BaSrCaAs2 (Cmc21)

BaSrCaAs2 was derived from BaSrMgAs2 (Cmc21; itself a constructed crystal) by replacing Mg by Ca.

How was it computed?
The geometry is from r2SCAN (our DFT code, 500 eV cutoff) under symmetry constraints. Single-point runs followed with the hybrid HSE06 (VASP).

Computing times, on virtual CPUs of a shared AMD EPYC server
Method | k-points | One run
r2SCAN (our DFT code) | 6×3×6 | 2.1 min on 1 CPU
TASK (VASP) | 6×3×6 | not given
DD-PBE0 (our DFT code) | 3×2×3 | 48 s on 2 CPUs
HSE06 (VASP) | 3×2×3 | not given
One run is the wall time to compute the 10-atom cell from scratch, at fixed geometry with those k-points, plus any analysis of its bands, orbitals and charges, which differs between methods. One run of DD-PBE0 (our DFT code) leaves out the run for its permittivity.

For the thermal conductivity, force constants were fitted to randomly displaced supercells, with k-meshes of their own, for the phonons' Boltzmann equation with three-phonon, four-phonon and isotope scattering. The crystal is perfect, ordered and at its 0 K volume, and conduction and scattering by electrons are left out. With r2SCAN or PBEsol, half of about 90 measured crystals came within a fifth and nine in ten within a factor of 2, not counting the softest and most anharmonic, for which no value is given. Heat that tunnels between modes is added, by Wigner's formula. A random alloy can conduct several times less than an ordered one, and tens of times less if its masses differ widely. A learned potential lacks long-range dipole forces, and is typically 10 to 25% from DFT.

Where are the atoms?
data_BaSrCaAs2
_symmetry_space_group_name_H-M 'Cmc21'
_symmetry_Int_Tables_number 36
_cell_length_a 4.729
_cell_length_b 18.36
_cell_length_c 7.787
_cell_angle_alpha 90
_cell_angle_beta 90
_cell_angle_gamma 90
loop_
_atom_site_label
_atom_site_fract_x
_atom_site_fract_y
_atom_site_fract_z
Ca1 0 0.5951 0.3283
As1 0 0.1722 0.4269
As2 0 0.4432 0.4611
Sr1 0 0.0363 0.6726
Ba1 0 0.2013 0.9953

What does the calculation predict?
Property | r2SCAN | HSE06
Band gap (eV) | 1.42 | 1.71
Formation energy (eV/atom) | −1.382 | n/a
Volume per atom (Å³) | 33.80 | n/a
Mean lattice thermal conductivity at 300 K (W/(m K)) | 1.23 | n/a

In r2SCAN the gap is indirect; the valence edge is mainly As p. The machine-learned potential PET-OMAD-S+D3(BJ) disagrees on the volume per atom, giving 30.36 Å³. TASK in the program VASP disagrees on the band gap, giving 2.19 eV.

What is known of its stability?
At 0 K, r2SCAN finds no imaginary vibration at the zone centre.